Relaxed crystal structures

ScSiS3 (C2/m), relaxed in r2SCAN:
{"group": "C2/m", "cell": {"a": 6.235, "b": 10.799, "c": 6.957, "beta": 108}, "sites": [["Sc", "4g", 0, 0.3329, 0], ["Si", "4i", 0.0587, 0, 0.1681], ["S", "4i", 0.75, 0, 0.2436], ["S", "8j", 0.2514, 0.1673, 0.2425]]}

Sc2SnS4 (Pnma), relaxed in r2SCAN:
{"group": "Pnma", "cell": {"a": 11.837, "b": 3.748, "c": 13.615}, "sites": [["Sn", "4c", 0.7323, 0.25, 0.6765], ["Sc", "4c", 0.4369, 0.25, 0.6144], ["Sc", "4c", 0.4177, 0.25, 0.0904], ["S", "4c", 0.2049, 0.25, 0.1589], ["S", "4c", 0.1212, 0.25, 0.4684], ["S", "4c", 0.5401, 0.25, 0.7818], ["S", "4c", 0.4142, 0.25, 0.4271]]}

Sc2GeS4 (Ima2), relaxed in r2SCAN:
{"group": "Ima2", "cell": {"a": 7.527, "b": 10.54, "c": 7.544}, "sites": [["Ge", "4b", 0.25, 0.2775, 0.07], ["Sc", "4b", 0.25, 0.7595, 0.0436], ["Sc", "4a", 0, 0, 0.2828], ["S", "4b", 0.25, 0.507, 1.0249], ["S", "4b", 0.25, 0.5047, 0.5554], ["S", "8c", 0.5096, 0.2463, 0.2916]]}

Sc4TeS5 (C2), relaxed in r2SCAN:
{"group": "C2", "cell": {"a": 11.421, "b": 6.588, "c": 7.263, "beta": 124.17}, "sites": [["Sc", "4c", 0.0923, 0.98, 0.2978], ["Sc", "4c", 0.39, 0.0014, 0.2221], ["Te", "2a", 0, 0.3188, 0], ["S", "4c", 0.1512, 0.8306, 0.0028], ["S", "2b", 0, 0.1809, 0.5], ["S", "4c", 0.3455, 0.14, 0.503]]}

Sc2SnS4 (P2/m), relaxed in r2SCAN:
{"group": "P2/m", "cell": {"a": 6.405, "b": 3.765, "c": 6.984, "beta": 106.52}, "sites": [["Sc", "1a", 0, 0, 0], ["Sc", "1e", 0.5, 0.5, 0], ["Sn", "1f", 0, 0.5, 0.5], ["S", "2m", 0.2654, 0, 0.7793], ["S", "2n", 0.2333, 0.5, 0.2108]]}

Sc4TeS5 (C2/m), relaxed in r2SCAN:
{"group": "C2/m", "cell": {"a": 6.598, "b": 11.184, "c": 13.312, "beta": 112.17}, "sites": [["Sc", "2a", 0, 0, 0], ["Sc", "2c", 0, 0, 0.5], ["Sc", "4i", 0.4792, 0, 0.2567], ["Sc", "4g", 0, 0.3241, 0], ["Sc", "4h", 0, 0.3319, 0.5], ["S", "8j", 0.2613, 0.1601, 0.1157], ["S", "8j", 0.2617, 0.1609, 0.6141], ["Te", "4i", 0.2226, 0, 0.8531], ["S", "4i", 0.2611, 0, 0.3819]]}

PtSc2S4 (P-1), relaxed in r2SCAN:
{"group": "P-1", "cell": {"a": 7.086, "b": 3.855, "c": 6.159, "alpha": 75.97, "beta": 89.57, "gamma": 117.23}, "sites": [["Pt", "1a", 0, 0, 0], ["Sc", "1b", 0, 0, 0.5], ["Sc", "1f", 0.5, 0, 0.5], ["S", "2i", 0.1892, 0.7698, 0.2597], ["S", "2i", 0.6938, 0.7471, 0.2663]]}

PbSc2S4 (Pnma), relaxed in r2SCAN:
{"group": "Pnma", "cell": {"a": 11.753, "b": 3.768, "c": 13.714}, "sites": [["Pb", "4c", 0.757, 0.25, 0.6705], ["Sc", "4c", 0.4428, 0.25, 0.6115], ["Sc", "4c", 0.417, 0.25, 0.0962], ["S", "4c", 0.2025, 0.25, 0.1578], ["S", "4c", 0.1211, 0.25, 0.4706], ["S", "4c", 0.5336, 0.25, 0.7841], ["S", "4c", 0.4126, 0.25, 0.4275]]}

Sc4TeS5 (C2), relaxed in r2SCANh:
{"group": "C2", "cell": {"a": 11.423, "b": 6.587, "c": 7.253, "beta": 124.22}, "sites": [["Sc", "4c", 0.0928, 0.98, 0.2986], ["Sc", "4c", 0.3899, 0.0013, 0.2212], ["Te", "2a", 0, 0.3179, 0], ["S", "4c", 0.1509, 0.831, 0.0028], ["S", "2b", 0, 0.1811, 0.5], ["S", "4c", 0.3459, 0.1395, 0.5031]]}
